Relaxed structures from a DFT study of the reaction O-H* + O-Si(SiCl3)Cl2* → (O)2Si(SiCl3)Cl* + HCl (later ligand exchange; following O-H* + Si2Cl6 → O-Si(SiCl3)Cl2* + HCl; the grafted Si is bonded to one O of the surface; SiCl3 = trichlorosilyl) on Si(100)-(2×1), with one OH and one H on each dimer, and every OH on the same side of the row

They can include metastable forms and reference structures, such as a clean host or a free molecule. Learned potentials proposed many of the starting structures, and made any amorphous part.

A slab (Cl5H23O4Si58), relaxed in r2SCAN+rVV10 with the first 32 atoms held:
90
Lattice="10.8715 0 0 0 10.8715 0 0 0 27.5" pbc="T T F"
H 0.806 0.806 6.005
H 6.239 0.804 6
H 1.912 1.912 6.005
H 7.35 1.914 6
H 3.524 3.524 6.005
H 8.957 3.522 6
H 4.63 4.63 6.005
H 10.068 4.632 6
H 0.804 6.239 6
H 6.242 6.242 6.005
H 7.348 7.348 6.005
H 1.914 7.35 6
H 3.522 8.957 6
H 8.959 8.959 6.005
H 4.632 10.068 6
H 10.066 10.066 6.005
Si 0 0 6.928
Si 5.436 0 6.928
Si 2.718 2.718 6.928
Si 8.154 2.718 6.928
Si 0 5.436 6.928
Si 5.436 5.436 6.928
Si 2.718 8.154 6.928
Si 8.154 8.154 6.928
Si 4.077 1.359 8.287
Si 9.513 1.359 8.287
Si 1.359 4.077 8.287
Si 6.795 4.077 8.287
Si 4.077 6.795 8.287
Si 9.513 6.795 8.287
Si 1.359 9.513 8.287
Si 6.795 9.513 8.287
Si 8.132 0.024 9.644
Si 5.459 2.699 9.641
Si 10.849 2.739 9.646
Si 8.177 5.407 9.641
Si 2.696 5.46 9.644
Si 0.025 8.134 9.641
Si 5.412 8.176 9.643
Si 2.732 10.852 9.646
Si 1.349 1.356 10.934
Si 4.082 4.082 10.92
Si 6.793 6.786 10.913
Si 9.517 9.516 10.919
Si 6.797 1.365 11.078
Si 9.511 4.071 11.084
Si 1.361 6.799 11.079
Si 4.071 9.514 11.077
Si 2.735 2.708 12.233
Si 5.445 5.43 12.248
Si 8.173 8.129 12.216
Si 10.864 10.866 12.267
Si 5.436 0.003 12.463
Si 8.155 2.713 12.492
Si 0.003 5.434 12.47
Si 2.721 8.154 12.482
Si 4.02 1.43 13.73
Si 1.447 4.011 13.701
Si 6.728 4.145 13.74
Si 4.151 6.723 13.729
Si 9.449 6.856 13.724
Si 6.867 9.422 13.665
Si 1.292 9.576 13.742
Si 9.558 1.273 13.768
Si 2.229 0.5 14.943
Si 0.527 2.217 14.902
Si 7.652 5.947 14.942
Si 5.943 7.666 14.935
Si 10.37 8.642 14.948
Si 4.933 3.225 14.954
Si 3.214 4.936 14.955
Si 8.615 10.31 14.953
H 8.024 5.595 16.345
H 10.725 8.263 16.35
H 2.591 0.165 16.353
O 0.147 2.742 16.442
H 5.301 2.85 16.354
O 2.667 5.35 16.465
O 5.472 8.123 16.462
O 7.956 10.548 16.465
H 6.025 8.8 16.869
H 3.232 5.924 16.992
H 8.562 10.806 17.17
Si 10.528 2.402 17.923
Cl 8.558 2.885 18.148
Cl 10.704 0.37 18.264
Cl 2.927 3.037 19.1
Cl 0.716 5.532 19.304
Si 0.983 3.522 19.469
Cl 0.488 2.931 21.353

A slab (Cl5H23O4Si58), relaxed in r2SCAN+rVV10 with the first 32 atoms held:
90
Lattice="10.8715 0 0 0 10.8715 0 0 0 27.5" pbc="T T F"
H 0.806 0.806 6.005
H 6.239 0.804 6
H 1.912 1.912 6.005
H 7.35 1.914 6
H 3.524 3.524 6.005
H 8.957 3.522 6
H 4.63 4.63 6.005
H 10.068 4.632 6
H 0.804 6.239 6
H 6.242 6.242 6.005
H 7.348 7.348 6.005
H 1.914 7.35 6
H 3.522 8.957 6
H 8.959 8.959 6.005
H 4.632 10.068 6
H 10.066 10.066 6.005
Si 0 0 6.928
Si 5.436 0 6.928
Si 2.718 2.718 6.928
Si 8.154 2.718 6.928
Si 0 5.436 6.928
Si 5.436 5.436 6.928
Si 2.718 8.154 6.928
Si 8.154 8.154 6.928
Si 4.077 1.359 8.287
Si 9.513 1.359 8.287
Si 1.359 4.077 8.287
Si 6.795 4.077 8.287
Si 4.077 6.795 8.287
Si 9.513 6.795 8.287
Si 1.359 9.513 8.287
Si 6.795 9.513 8.287
Si 8.131 0.025 9.642
Si 5.456 2.703 9.643
Si 10.848 2.74 9.645
Si 8.174 5.41 9.642
Si 2.696 5.459 9.644
Si 0.028 8.131 9.64
Si 5.413 8.175 9.644
Si 2.735 10.849 9.645
Si 1.353 1.358 10.929
Si 4.081 4.087 10.927
Si 6.789 6.786 10.92
Si 9.518 9.513 10.911
Si 6.795 1.367 11.074
Si 9.511 4.075 11.081
Si 1.362 6.796 11.081
Si 4.071 9.51 11.079
Si 2.733 2.709 12.236
Si 8.178 8.13 12.214
Si 5.436 5.44 12.264
Si 10.867 10.862 12.251
Si 5.439 0.002 12.459
Si 8.151 2.719 12.485
Si 0.003 5.432 12.473
Si 2.724 8.145 12.489
Si 9.56 1.272 13.742
Si 4.022 1.426 13.726
Si 1.45 4.015 13.71
Si 6.728 4.148 13.743
Si 9.448 6.856 13.726
Si 6.874 9.424 13.659
Si 1.287 9.57 13.731
Si 4.151 6.733 13.766
Si 2.23 0.489 14.929
Si 0.525 2.201 14.881
Si 7.649 5.951 14.945
Si 10.368 8.647 14.946
Si 8.622 10.324 14.941
Si 4.935 3.216 14.953
Si 3.226 4.934 14.978
Si 5.956 7.687 14.957
H 2.573 0.152 16.343
H 8.026 5.593 16.342
H 10.727 8.28 16.35
O 0.092 2.672 16.436
H 5.297 2.832 16.353
O 2.815 5.44 16.498
O 5.559 8.21 16.476
O 7.985 10.607 16.457
H 6.12 8.917 16.816
H 8.599 0.038 17.136
H 2.627 4.762 17.156
Si 0.268 2.384 17.997
Cl 10.719 0.414 18.422
Cl 7.786 3.307 18.505
Cl 2.204 2.743 18.586
Cl 10.118 5.696 18.67
Si 9.668 3.768 19.138
Cl 9.801 3.496 21.147

A slab (Cl5H23O4Si58), relaxed in r2SCAN+rVV10 with the first 32 atoms held:
90
Lattice="10.8715 0 0 0 10.8715 0 0 0 27.5" pbc="T T F"
H 0.806 0.806 6.005
H 6.239 0.804 6
H 1.912 1.912 6.005
H 7.35 1.914 6
H 3.524 3.524 6.005
H 8.957 3.522 6
H 4.63 4.63 6.005
H 10.068 4.632 6
H 0.804 6.239 6
H 6.242 6.242 6.005
H 7.348 7.348 6.005
H 1.914 7.35 6
H 3.522 8.957 6
H 8.959 8.959 6.005
H 4.632 10.068 6
H 10.066 10.066 6.005
Si 0 0 6.928
Si 5.436 0 6.928
Si 2.718 2.718 6.928
Si 8.154 2.718 6.928
Si 0 5.436 6.928
Si 5.436 5.436 6.928
Si 2.718 8.154 6.928
Si 8.154 8.154 6.928
Si 4.077 1.359 8.287
Si 9.513 1.359 8.287
Si 1.359 4.077 8.287
Si 6.795 4.077 8.287
Si 4.077 6.795 8.287
Si 9.513 6.795 8.287
Si 1.359 9.513 8.287
Si 6.795 9.513 8.287
Si 8.131 0.024 9.644
Si 5.46 2.698 9.641
Si 10.849 2.739 9.646
Si 8.178 5.407 9.641
Si 2.696 5.46 9.643
Si 0.023 8.136 9.642
Si 5.412 8.176 9.643
Si 2.732 10.853 9.647
Si 1.349 1.358 10.936
Si 4.082 4.079 10.918
Si 6.794 6.785 10.912
Si 9.516 9.518 10.922
Si 6.796 1.365 11.08
Si 9.512 4.07 11.084
Si 1.359 6.8 11.077
Si 4.073 9.515 11.076
Si 2.736 2.71 12.235
Si 5.448 5.425 12.243
Si 8.171 8.129 12.218
Si 10.863 10.868 12.269
Si 5.436 0.002 12.467
Si 8.155 2.712 12.492
Si 0.004 5.435 12.469
Si 2.72 8.156 12.479
Si 4.017 1.428 13.733
Si 1.45 4.018 13.702
Si 6.73 4.144 13.74
Si 4.151 6.72 13.716
Si 9.449 6.855 13.723
Si 6.868 9.421 13.672
Si 1.292 9.577 13.742
Si 9.557 1.275 13.773
Si 2.223 0.503 14.947
Si 0.526 2.224 14.904
Si 7.65 5.949 14.939
Si 5.936 7.66 14.929
Si 10.373 8.64 14.947
Si 4.934 3.223 14.951
Si 3.223 4.939 14.955
Si 8.619 10.309 14.957
H 8.014 5.604 16.345
H 10.73 8.255 16.346
H 2.573 0.162 16.359
O 0.167 2.729 16.446
H 5.292 2.851 16.354
O 2.723 5.358 16.479
O 5.437 8.091 16.456
O 7.963 10.537 16.468
H 3.268 5.999 16.946
H 5.994 8.739 16.901
H 8.479 0.15 17.121
Cl 8.325 2.729 17.717
Si 10.344 3.093 17.833
Cl 10.626 5.038 18.333
Cl 10.767 10.614 18.652
Si 0.373 1.609 19.373
Cl 2.399 1.792 19.414
Cl 10.499 1.806 21.253

A slab (Cl5H23O4Si58), relaxed in r2SCAN+rVV10 with the first 32 atoms held:
90
Lattice="10.8715 0 0 0 10.8715 0 0 0 27.5" pbc="T T F"
H 0.806 0.806 6.006
H 6.239 0.804 6
H 1.912 1.912 6.006
H 7.35 1.914 6
H 3.524 3.524 6.006
H 8.957 3.522 6
H 4.63 4.63 6.006
H 10.068 4.632 6
H 0.804 6.239 6
H 6.242 6.242 6.006
H 7.348 7.348 6.006
H 1.914 7.35 6
H 3.522 8.957 6
H 8.959 8.959 6.006
H 4.632 10.068 6
H 10.066 10.066 6.006
Si 0 0 6.928
Si 5.436 0 6.928
Si 2.718 2.718 6.928
Si 8.154 2.718 6.928
Si 0 5.436 6.928
Si 5.436 5.436 6.928
Si 2.718 8.154 6.928
Si 8.154 8.154 6.928
Si 4.077 1.359 8.287
Si 9.513 1.359 8.287
Si 1.359 4.077 8.287
Si 6.795 4.077 8.287
Si 4.077 6.795 8.287
Si 9.513 6.795 8.287
Si 1.359 9.513 8.287
Si 6.795 9.513 8.287
Si 8.131 0.024 9.643
Si 5.459 2.696 9.642
Si 10.849 2.74 9.647
Si 8.178 5.411 9.642
Si 2.695 5.458 9.643
Si 0.022 8.133 9.642
Si 5.413 8.177 9.644
Si 2.735 10.854 9.646
Si 1.354 1.361 10.933
Si 4.078 4.077 10.919
Si 6.796 6.791 10.917
Si 9.512 9.513 10.92
Si 6.797 1.364 11.079
Si 9.512 4.075 11.084
Si 1.358 6.794 11.078
Si 4.075 9.517 11.078
Si 2.731 2.713 12.245
Si 5.449 5.422 12.236
Si 8.167 8.137 12.233
Si 10.869 10.862 12.252
Si 5.44 0.004 12.472
Si 8.156 2.715 12.487
Si 0.003 5.434 12.479
Si 2.72 8.151 12.471
Si 9.568 1.273 13.745
Si 4.023 1.433 13.734
Si 1.443 4.014 13.725
Si 6.726 4.143 13.738
Si 4.153 6.718 13.704
Si 9.448 6.859 13.733
Si 6.866 9.431 13.697
Si 1.29 9.569 13.729
Si 2.234 0.485 14.931
Si 0.529 2.195 14.903
Si 7.647 5.946 14.939
Si 5.929 7.653 14.932
Si 4.931 3.23 14.96
Si 3.219 4.951 14.959
Si 10.372 8.65 14.95
Si 8.631 10.335 14.959
H 2.576 0.134 16.342
H 8.003 5.591 16.343
H 5.302 2.856 16.358
H 10.74 8.281 16.351
O 0.099 2.645 16.457
O 2.708 5.411 16.468
O 5.4 8.054 16.458
O 8.024 10.642 16.477
H 3.264 6.047 16.929
H 5.944 8.689 16.935
H 8.646 0.096 17.138
Si 0.323 2.394 18.022
Cl 10.647 0.456 18.49
Cl 2.265 2.631 18.58
Cl 7.871 3.393 18.579
Cl 10.214 5.765 18.572
Si 9.78 3.859 19.137
Cl 9.957 3.683 21.155

A slab (Cl4H22O4Si58), relaxed in r2SCAN+rVV10 with the first 32 atoms held:
88
Lattice="10.8715 0 0 0 10.8715 0 0 0 27.5" pbc="T T F"
H 0.806 0.806 6.006
H 6.239 0.804 6
H 1.912 1.912 6.006
H 7.35 1.914 6
H 3.524 3.524 6.006
H 8.957 3.522 6
H 4.63 4.63 6.006
H 10.068 4.632 6
H 0.804 6.239 6
H 6.242 6.242 6.006
H 7.348 7.348 6.006
H 1.914 7.35 6
H 3.522 8.957 6
H 8.959 8.959 6.006
H 4.632 10.068 6
H 10.066 10.066 6.006
Si 0 0 6.928
Si 5.436 0 6.928
Si 2.718 2.718 6.928
Si 8.154 2.718 6.928
Si 0 5.436 6.928
Si 5.436 5.436 6.928
Si 2.718 8.154 6.928
Si 8.154 8.154 6.928
Si 4.077 1.359 8.287
Si 9.513 1.359 8.287
Si 1.359 4.077 8.287
Si 6.795 4.077 8.287
Si 4.077 6.795 8.287
Si 9.513 6.795 8.287
Si 1.359 9.513 8.287
Si 6.795 9.513 8.287
Si 8.134 0.023 9.646
Si 5.474 2.699 9.639
Si 10.845 2.741 9.641
Si 8.159 5.414 9.648
Si 2.695 5.462 9.642
Si 0.023 8.148 9.648
Si 5.413 8.173 9.646
Si 2.738 10.833 9.64
Si 1.344 1.336 10.903
Si 4.101 4.092 10.904
Si 6.775 6.788 10.942
Si 9.518 9.53 10.94
Si 6.809 1.366 11.084
Si 9.498 4.073 11.074
Si 1.363 6.81 11.075
Si 4.073 9.498 11.086
Si 2.775 2.661 12.152
Si 8.182 8.124 12.23
Si 10.858 0.03 12.29
Si 5.403 5.45 12.293
Si 10.861 5.447 12.439
Si 8.162 2.721 12.508
Si 2.719 8.142 12.51
Si 5.45 10.86 12.453
Si 1.464 3.974 13.535
Si 4.028 1.41 13.701
Si 6.722 4.156 13.738
Si 6.876 9.42 13.67
Si 1.285 9.586 13.733
Si 9.582 1.325 13.835
Si 4.109 6.721 13.843
Si 9.452 6.849 13.751
Si 2.241 0.497 14.928
Si 0.613 2.279 14.909
Si 4.94 3.195 14.93
Si 3.155 4.818 14.922
Si 10.371 8.66 14.95
Si 7.641 5.945 14.96
Si 5.952 7.685 14.978
Si 8.622 10.332 14.954
H 2.607 0.153 16.332
H 5.284 2.821 16.333
O 0.51 2.966 16.435
O 2.458 4.894 16.443
H 7.993 5.567 16.359
H 10.736 8.323 16.357
O 5.563 8.207 16.499
O 7.977 10.575 16.476
H 6.135 8.9 16.851
H 8.551 0.078 17.151
Si 1.253 4.163 17.253
Cl 10.723 5.571 17.738
Cl 3.519 1.884 18.828
Si 2.074 3.272 19.238
Cl 0.555 2.348 20.244
Cl 2.874 4.725 20.419

A slab (Cl4H22O4Si58), relaxed in r2SCAN+rVV10 with the first 32 atoms held:
88
Lattice="10.8715 0 0 0 10.8715 0 0 0 27.5" pbc="T T F"
H 0.806 0.806 6.006
H 6.239 0.804 6
H 1.912 1.912 6.006
H 7.35 1.914 6
H 3.524 3.524 6.006
H 8.957 3.522 6
H 4.63 4.63 6.006
H 10.068 4.632 6
H 0.804 6.239 6
H 6.242 6.242 6.006
H 7.348 7.348 6.006
H 1.914 7.35 6
H 3.522 8.957 6
H 8.959 8.959 6.006
H 4.632 10.068 6
H 10.066 10.066 6.006
Si 0 0 6.928
Si 5.436 0 6.928
Si 2.718 2.718 6.928
Si 8.154 2.718 6.928
Si 0 5.436 6.928
Si 5.436 5.436 6.928
Si 2.718 8.154 6.928
Si 8.154 8.154 6.928
Si 4.077 1.359 8.287
Si 9.513 1.359 8.287
Si 1.359 4.077 8.287
Si 6.795 4.077 8.287
Si 4.077 6.795 8.287
Si 9.513 6.795 8.287
Si 1.359 9.513 8.287
Si 6.795 9.513 8.287
Si 8.135 0.023 9.647
Si 5.474 2.699 9.639
Si 10.844 2.742 9.641
Si 8.159 5.414 9.648
Si 2.694 5.463 9.641
Si 0.023 8.148 9.648
Si 5.414 8.172 9.647
Si 2.738 10.832 9.64
Si 1.343 1.335 10.902
Si 4.101 4.093 10.902
Si 6.776 6.788 10.943
Si 9.518 9.53 10.942
Si 6.81 1.366 11.084
Si 9.497 4.074 11.075
Si 1.363 6.811 11.075
Si 4.073 9.497 11.085
Si 2.774 2.663 12.146
Si 8.182 8.125 12.233
Si 10.86 0.03 12.291
Si 5.403 5.448 12.294
Si 10.86 5.448 12.438
Si 8.161 2.721 12.509
Si 2.719 8.143 12.51
Si 5.451 10.86 12.453
Si 1.464 3.974 13.531
Si 4.026 1.412 13.693
Si 6.721 4.156 13.741
Si 6.875 9.421 13.674
Si 1.288 9.588 13.737
Si 9.582 1.325 13.834
Si 4.109 6.72 13.841
Si 9.453 6.849 13.752
Si 2.244 0.504 14.928
Si 0.612 2.282 14.907
Si 4.935 3.193 14.929
Si 3.152 4.82 14.92
Si 7.64 5.946 14.962
Si 5.948 7.684 14.979
Si 10.373 8.66 14.951
Si 8.624 10.333 14.956
H 2.626 0.173 16.332
H 5.268 2.804 16.331
O 0.502 2.976 16.428
O 2.45 4.9 16.438
H 7.991 5.567 16.36
H 10.736 8.324 16.359
O 5.551 8.2 16.5
O 7.987 10.577 16.48
H 6.128 8.881 16.865
H 8.565 0.078 17.152
Si 1.254 4.162 17.253
Cl 10.726 5.57 17.741
Si 2.124 3.23 19.222
Cl 1.721 1.224 19.25
Cl 4.148 3.481 19.281
Cl 1.309 4.075 20.886

A slab (Cl4H22O4Si58), relaxed in r2SCAN+rVV10 with the first 32 atoms held:
88
Lattice="10.8715 0 0 0 10.8715 0 0 0 27.5" pbc="T T F"
H 0.806 0.806 6.006
H 6.239 0.804 6
H 1.912 1.912 6.006
H 7.35 1.914 6
H 3.524 3.524 6.006
H 8.957 3.522 6
H 4.63 4.63 6.006
H 10.068 4.632 6
H 0.804 6.239 6
H 6.242 6.242 6.006
H 7.348 7.348 6.006
H 1.914 7.35 6
H 3.522 8.957 6
H 8.959 8.959 6.006
H 4.632 10.068 6
H 10.066 10.066 6.006
Si 0 0 6.928
Si 5.436 0 6.928
Si 2.718 2.718 6.928
Si 8.154 2.718 6.928
Si 0 5.436 6.928
Si 5.436 5.436 6.928
Si 2.718 8.154 6.928
Si 8.154 8.154 6.928
Si 4.077 1.359 8.287
Si 9.513 1.359 8.287
Si 1.359 4.077 8.287
Si 6.795 4.077 8.287
Si 4.077 6.795 8.287
Si 9.513 6.795 8.287
Si 1.359 9.513 8.287
Si 6.795 9.513 8.287
Si 8.127 0.024 9.641
Si 5.441 2.696 9.648
Si 10.848 2.744 9.642
Si 8.176 5.43 9.648
Si 2.696 5.455 9.646
Si 0.02 8.115 9.64
Si 5.416 8.177 9.646
Si 2.756 10.853 9.64
Si 1.383 1.375 10.904
Si 4.058 4.071 10.942
Si 6.8 6.812 10.941
Si 9.497 9.489 10.903
Si 6.78 1.356 11.074
Si 9.517 4.092 11.075
Si 1.355 6.78 11.085
Si 4.092 9.519 11.085
Si 5.464 5.406 12.231
Si 0.057 10.814 12.152
Si 2.685 2.733 12.293
Si 8.14 8.184 12.289
Si 8.143 2.729 12.438
Si 5.444 0.003 12.509
Si 0.002 5.425 12.508
Si 2.732 8.142 12.455
Si 9.617 1.256 13.534
Si 4.003 1.439 13.737
Si 4.157 6.702 13.673
Si 9.44 6.87 13.732
Si 1.31 9.564 13.701
Si 1.391 4.004 13.842
Si 6.735 4.13 13.751
Si 6.864 9.479 13.835
Si 2.221 0.48 14.93
Si 0.436 2.103 14.919
Si 7.656 5.941 14.948
Si 10.394 8.651 14.928
Si 8.767 10.433 14.91
Si 4.923 3.227 14.96
Si 3.233 4.966 14.979
Si 5.906 7.613 14.955
H 2.561 0.109 16.335
H 10.759 8.306 16.333
O 8.667 0.246 16.437
O 10.61 2.181 16.439
H 5.274 2.848 16.358
H 8.02 5.607 16.356
O 2.846 5.486 16.502
O 5.27 7.852 16.481
H 3.427 6.168 16.858
Si 9.405 1.451 17.249
H 5.849 8.22 17.154
Cl 7.998 2.858 17.721
Cl 0.791 10.053 18.845
Si 10.23 0.587 19.241
Cl 8.718 10.562 20.28
Cl 0.176 2.064 20.379

A slab (Cl4H22O4Si58), relaxed in r2SCAN+rVV10 with the first 32 atoms held:
88
Lattice="10.8715 0 0 0 10.8715 0 0 0 27.5" pbc="T T F"
H 0.806 0.806 6.006
H 6.239 0.804 6
H 1.912 1.912 6.006
H 7.35 1.914 6
H 3.524 3.524 6.006
H 8.957 3.522 6
H 4.63 4.63 6.006
H 10.068 4.632 6
H 0.804 6.239 6
H 6.242 6.242 6.006
H 7.348 7.348 6.006
H 1.914 7.35 6
H 3.522 8.957 6
H 8.959 8.959 6.006
H 4.632 10.068 6
H 10.066 10.066 6.006
Si 0 0 6.928
Si 5.436 0 6.928
Si 2.718 2.718 6.928
Si 8.154 2.718 6.928
Si 0 5.436 6.928
Si 5.436 5.436 6.928
Si 2.718 8.154 6.928
Si 8.154 8.154 6.928
Si 4.077 1.359 8.287
Si 9.513 1.359 8.287
Si 1.359 4.077 8.287
Si 6.795 4.077 8.287
Si 4.077 6.795 8.287
Si 9.513 6.795 8.287
Si 1.359 9.513 8.287
Si 6.795 9.513 8.287
Si 8.134 0.023 9.646
Si 5.474 2.699 9.639
Si 10.845 2.742 9.641
Si 8.159 5.415 9.648
Si 2.694 5.462 9.641
Si 0.022 8.148 9.648
Si 5.413 8.173 9.646
Si 2.738 10.833 9.64
Si 1.344 1.336 10.903
Si 4.1 4.092 10.903
Si 6.776 6.789 10.942
Si 9.517 9.53 10.941
Si 6.809 1.366 11.084
Si 9.498 4.074 11.074
Si 1.363 6.81 11.075
Si 4.073 9.498 11.086
Si 2.775 2.661 12.151
Si 8.181 8.125 12.233
Si 10.858 0.03 12.289
Si 5.402 5.449 12.291
Si 10.86 5.447 12.439
Si 8.162 2.721 12.507
Si 2.719 8.142 12.509
Si 5.451 10.86 12.454
Si 1.464 3.975 13.534
Si 4.029 1.41 13.701
Si 6.721 4.157 13.736
Si 6.875 9.421 13.675
Si 1.286 9.586 13.732
Si 9.582 1.325 13.833
Si 4.109 6.72 13.84
Si 9.453 6.849 13.752
Si 2.241 0.497 14.927
Si 0.614 2.279 14.907
Si 4.94 3.196 14.93
Si 3.154 4.819 14.921
Si 10.372 8.661 14.95
Si 7.64 5.945 14.96
Si 5.948 7.683 14.978
Si 8.624 10.334 14.955
H 2.606 0.156 16.333
H 5.285 2.823 16.333
O 0.511 2.964 16.434
O 2.457 4.895 16.442
H 7.988 5.565 16.359
H 10.739 8.326 16.357
O 5.549 8.196 16.499
O 7.987 10.583 16.479
H 6.123 8.878 16.867
H 8.564 0.094 17.147
Si 1.249 4.166 17.249
Cl 10.715 5.576 17.719
Cl 3.528 1.917 18.844
Si 2.06 3.285 19.242
Cl 0.545 2.339 20.231
Cl 2.828 4.747 20.432

A slab (Cl4H22O4Si58), relaxed in r2SCAN+rVV10 with the first 32 atoms held:
88
Lattice="10.8715 0 0 0 10.8715 0 0 0 27.5" pbc="T T F"
H 0.806 0.806 6.006
H 6.239 0.804 6
H 1.912 1.912 6.006
H 7.35 1.914 6
H 3.524 3.524 6.006
H 8.957 3.522 6
H 4.63 4.63 6.006
H 10.068 4.632 6
H 0.804 6.239 6
H 6.242 6.242 6.006
H 7.348 7.348 6.006
H 1.914 7.35 6
H 3.522 8.957 6
H 8.959 8.959 6.006
H 4.632 10.068 6
H 10.066 10.066 6.006
Si 0 0 6.928
Si 5.436 0 6.928
Si 2.718 2.718 6.928
Si 8.154 2.718 6.928
Si 0 5.436 6.928
Si 5.436 5.436 6.928
Si 2.718 8.154 6.928
Si 8.154 8.154 6.928
Si 4.077 1.359 8.287
Si 9.513 1.359 8.287
Si 1.359 4.077 8.287
Si 6.795 4.077 8.287
Si 4.077 6.795 8.287
Si 9.513 6.795 8.287
Si 1.359 9.513 8.287
Si 6.795 9.513 8.287
Si 8.133 0.025 9.645
Si 5.474 2.7 9.641
Si 10.847 2.74 9.641
Si 8.159 5.413 9.648
Si 2.696 5.461 9.641
Si 0.023 8.148 9.648
Si 5.412 8.175 9.645
Si 2.737 10.833 9.641
Si 1.345 1.337 10.907
Si 4.099 4.091 10.907
Si 6.772 6.789 10.938
Si 9.517 9.534 10.938
Si 6.81 1.365 11.086
Si 9.5 4.071 11.074
Si 1.366 6.808 11.074
Si 4.074 9.499 11.086
Si 2.774 2.662 12.16
Si 8.177 8.128 12.221
Si 10.856 0.033 12.291
Si 5.402 5.451 12.292
Si 10.866 5.441 12.436
Si 8.163 2.72 12.51
Si 2.721 8.142 12.508
Si 5.449 10.862 12.457
Si 1.465 3.972 13.547
Si 4.028 1.411 13.71
Si 6.721 4.157 13.733
Si 9.452 6.849 13.728
Si 6.876 9.42 13.671
Si 1.287 9.587 13.727
Si 9.581 1.324 13.844
Si 4.112 6.723 13.845
Si 2.241 0.491 14.934
Si 0.609 2.279 14.925
Si 4.944 3.199 14.937
Si 3.154 4.828 14.931
Si 7.65 5.946 14.947
Si 10.373 8.65 14.935
Si 5.958 7.682 14.98
Si 8.625 10.322 14.957
H 2.61 0.112 16.327
H 5.32 2.825 16.33
H 8.029 5.574 16.341
H 10.729 8.288 16.337
O 0.504 2.986 16.447
O 2.431 4.92 16.445
O 5.57 8.194 16.505
O 7.987 10.551 16.483
H 6.144 8.881 16.863
H 8.572 0.019 17.166
Si 1.56 3.866 17.327
Cl 2.859 2.564 18.24
Cl 9.273 4.64 18.869
Cl 0.721 7.021 18.852
Si 0.404 5.012 19.015
Cl 1.033 4.41 20.855
